Relaxed surfaces of Sr2Pd2CoSi (C2/m)

Miller indices refer to the conventional cell with roughly a = 9.1 Å, b = 5.8 Å, c = 5.0 Å, beta = 119.4°. A slab's termination, or an adsorbate's site, needn't be the most stable one. Unless it was free, the lattice is the bulk crystal's, which may come from another functional.

A (001) slab (12 Co, 24 Pd, 12 Si and 24 Sr atoms), relaxed in r2SCAN with the first 28 atoms held:
72
Lattice="10.8998 0 0 4.8883 9.9331 0 0 0 28.3376" pbc="T T F"
Co 4.591 3.007 12.013
Co 10.041 3.007 12.013
Co 7.036 7.973 12.013
Co 12.486 7.973 12.013
Sr 7.256 4.673 12.519
Sr 12.705 4.673 12.519
Sr 9.7 9.64 12.519
Sr 15.15 9.64 12.519
Si 3.491 2.353 14.169
Pd 6.216 2.353 14.169
Si 8.94 2.353 14.169
Pd 11.665 2.353 14.169
Pd 4.713 4.837 14.169
Pd 10.163 4.837 14.169
Si 5.935 7.32 14.169
Pd 8.66 7.32 14.169
Si 11.385 7.32 14.169
Pd 14.11 7.32 14.169
Pd 7.157 9.803 14.169
Pd 12.607 9.803 14.169
Sr 5.176 0.033 15.819
Sr 10.625 0.033 15.819
Sr 7.62 5 15.819
Sr 13.07 5 15.819
Co 2.39 1.7 16.325
Co 7.84 1.7 16.325
Co 4.834 6.667 16.325
Co 10.284 6.667 16.325
Sr 1.722 1.205 7.88
Sr 7.364 1.396 7.869
Sr 9.616 6.172 7.88
Sr 4.358 6.363 7.869
Co 6.686 4.395 8.738
Co 14.581 9.361 8.738
Pd 4.376 1.039 9.615
Pd 2.787 3.69 9.632
Pd 12.27 6.006 9.615
Pd 10.681 8.657 9.632
Pd 10.248 1.561 9.739
Pd 7.243 6.528 9.739
Si 5.113 3.291 9.808
Pd 8.819 3.889 9.759
Si 13.007 8.258 9.808
Pd 5.813 8.855 9.759
Si 11.2 3.751 9.941
Si 8.194 8.718 9.941
Sr 7.437 1.357 11.294
Sr 4.431 6.323 11.294
Sr 1.986 1.386 11.456
Sr 9.88 6.353 11.456
Sr 4.995 3.32 16.881
Sr 12.889 8.287 16.881
Sr 10.444 3.35 17.044
Sr 7.438 8.316 17.044
Si 6.681 0.955 18.397
Si 3.675 5.922 18.397
Si 1.868 1.415 18.529
Si 9.762 6.382 18.529
Pd 9.062 0.818 18.579
Pd 7.633 3.145 18.598
Pd 6.056 5.784 18.579
Pd 4.627 8.112 18.598
Pd 4.194 1.016 18.706
Pd 2.605 3.667 18.722
Pd 12.088 5.983 18.706
Pd 10.499 8.634 18.722
Co 0.295 0.312 19.6
Co 8.189 5.278 19.6
Sr 10.517 3.31 20.468
Sr 5.259 3.501 20.457
Sr 7.511 8.277 20.468
Sr 13.153 8.468 20.457

A (001) slab (6 Co, 12 Pd, 6 Si and 12 Sr atoms), relaxed in r2SCAN with the first 16 atoms held:
36
Lattice="5.5354 0 0 0.7226 9.7797 0 0 0 27.8315" pbc="T T F"
Sr 3.482 1.138 11.506
Sr 1.076 6.028 11.506
Co 0.81 2.792 12.013
Co 3.939 7.682 12.013
Sr 3.674 4.446 12.519
Sr 1.268 9.336 12.519
Si 1.883 2.093 14.169
Pd 4.65 2.093 14.169
Pd 0.679 4.538 14.169
Pd 2.244 6.983 14.169
Si 5.012 6.983 14.169
Pd 3.808 9.428 14.169
Sr 3.22 4.629 15.819
Sr 0.814 9.519 15.819
Co 2.955 1.394 16.325
Co 0.548 6.283 16.325
Sr 3.677 1.042 7.885
Sr 1.271 5.932 7.885
Co 4.189 4.139 8.233
Co 1.783 9.029 8.233
Pd 0.8 1.134 9.827
Pd 2.329 3.534 9.777
Pd 3.929 6.024 9.827
Pd 5.458 8.424 9.777
Si 5.453 3.376 9.955
Si 3.047 8.266 9.955
Sr 0.34 3 16.906
Sr 3.469 7.89 16.906
Si 3.891 0.783 18.421
Si 1.485 5.672 18.421
Pd 1.412 0.584 18.635
Pd 2.997 3.086 18.604
Pd 4.541 5.474 18.635
Pd 0.59 7.976 18.604
Sr 5.749 3.011 20.317
Sr 3.343 7.901 20.317

A (110) slab (6 Co, 12 Pd, 6 Si and 12 Sr atoms, net moment 0.5 μB), relaxed in r2SCAN:
36
Lattice="5.5548 0 0 -0.8188 8.8421 0 0 0 29.6595" pbc="T T F"
Sr 5.132 4.506 8.013
Sr 2.75 0.138 8.159
Pd 2.382 3.517 8.52
Pd 0.663 6.861 10.022
Co 3.661 6.959 10.019
Co 1.193 2.055 10.062
Pd 4.038 2.087 10.068
Si 2.336 5.153 10.161
Si 5.517 0.144 10.26
Sr 5.123 4.376 11.623
Sr 1.973 8.78 11.861
Pd 5.417 1.414 12.517
Pd 2.173 5.857 12.532
Sr 2.465 2.907 12.998
Sr 4.836 7.255 13.125
Pd 1.332 0.614 14.83
Co 4.11 0.614 14.83
Si -0.261 2.82 14.751
Co 0.923 5.035 14.83
Pd 3.7 5.035 14.83
Si 2.107 7.25 14.909
Sr 2.565 2.816 16.535
Sr -0.619 7.164 16.662
Pd -0.327 4.214 17.127
Pd 1.984 8.657 17.142
Sr 5.428 1.291 17.799
Sr 2.278 5.694 18.036
Si 2.703 1.085 19.399
Si 5.065 4.918 19.499
Co 3.74 3.112 19.641
Pd 1.183 3.209 19.637
Co 0.653 8.015 19.598
Pd 3.362 7.983 19.591
Pd -0.536 6.554 21.14
Sr -0.085 1.091 21.501
Sr 2.269 5.564 21.647

A (20-1) slab (6 Co, 12 Pd, 6 Si and 12 Sr atoms, net moment 0.7 μB), relaxed in r2SCAN:
36
Lattice="5.5548 0 0 -0.2969 10.028 0 0 0 27.9731" pbc="T T F"
Sr 2.291 8.249 7.81
Sr 5.365 2.935 7.926
Si 5.135 9.722 8.4
Co 3.564 5.47 9.632
Pd 2.391 3.12 9.722
Pd 3.765 0.646 9.786
Pd 0.794 5.483 9.752
Pd 4.813 7.776 9.765
Co 1.226 0.745 9.927
Sr 2.058 7.978 11.242
Sr 5.024 3.034 11.321
Si 2.301 1.32 12.047
Si 4.943 6.355 12.073
Sr 2.191 4.671 12.348
Sr 4.795 9.684 12.345
Pd 0.775 2.111 13.987
Co 3.552 2.111 13.987
Pd 4.882 4.627 14
Co 0.626 7.125 13.987
Pd 3.404 7.125 13.987
Pd 1.925 9.623 13.973
Sr 2.012 4.566 15.628
Sr 4.616 9.579 15.625
Si 4.803 2.902 15.926
Si 1.864 7.896 15.9
Sr 2.08 1.188 16.653
Sr 4.749 6.272 16.731
Co 0.323 3.477 18.046
Pd 3.339 3.576 18.187
Pd 1.994 6.474 18.208
Pd 0.459 8.767 18.221
Pd 4.713 1.102 18.251
Co 3.243 8.78 18.341
Si 1.672 4.529 19.573
Sr 1.739 1.288 20.047
Sr 4.516 6.002 20.163

A (10-1) slab (10 Co, 20 Pd, 10 Si and 20 Sr atoms, net moment 0.6 μB), relaxed in r2SCAN with the first 16 atoms held:
60
Lattice="8.0247 0 0 0.2661 11.6075 0 0 0 27.9317" pbc="T T F"
Si 0.16 0.018 12.713
Co 4.239 2.92 12.713
Si 0.293 5.822 12.713
Co 4.372 8.724 12.713
Sr 3.162 0.007 13.957
Pd 6.252 1.474 13.966
Sr 1.317 2.941 13.975
Pd 6.318 4.376 13.966
Sr 3.295 5.811 13.957
Pd 6.385 7.278 13.966
Sr 1.45 8.744 13.975
Pd 6.451 10.18 13.966
Co 0.24 0.028 15.219
Si 4.319 2.93 15.219
Co 0.373 5.831 15.219
Si 4.452 8.733 15.219
Sr 7.357 3.135 7.251
Sr 7.618 8.562 7.376
Si 7.059 0.048 8.404
Sr 2.537 0.078 8.548
Sr 2.897 5.785 8.614
Pd 5.272 1.653 8.796
Pd 5.531 10.032 8.857
Pd 5.617 4.427 9.093
Pd 5.756 7.201 9.116
Co 7.978 5.811 10.243
Si 4.079 8.653 10.345
Si 3.909 2.972 10.376
Co 0.431 11.522 10.42
Sr 7.324 2.828 11.086
Sr 7.44 8.716 11.174
Pd 2.187 1.459 11.333
Pd 2.123 4.388 11.298
Pd 2.241 7.254 11.283
Pd 2.435 10.159 11.338
Sr 5.154 0.03 11.351
Sr 5.23 5.802 11.573
Pd 2.454 4.346 16.517
Pd 2.546 7.28 16.546
Pd 2.6 10.174 16.524
Pd 2.378 1.519 16.573
Sr 5.462 5.882 16.697
Sr 5.593 11.597 16.682
Sr 7.289 2.929 16.78
Sr 7.794 8.715 17.328
Si 0.687 0.1 17.432
Si 0.817 5.758 17.418
Co 4.462 8.72 17.59
Co 4.219 2.922 17.656
Co 7.689 5.938 19.293
Pd 5.807 10.09 19.324
Co 7.875 11.449 19.316
Pd 5.687 1.446 19.375
Pd 5.712 4.369 19.394
Pd 5.678 7.354 19.365
Sr 3.155 11.308 19.644
Sr 3.003 6.103 19.65
Si 3.891 2.902 19.914
Sr 0.478 2.895 20.155
Sr 7.431 8.683 21.308
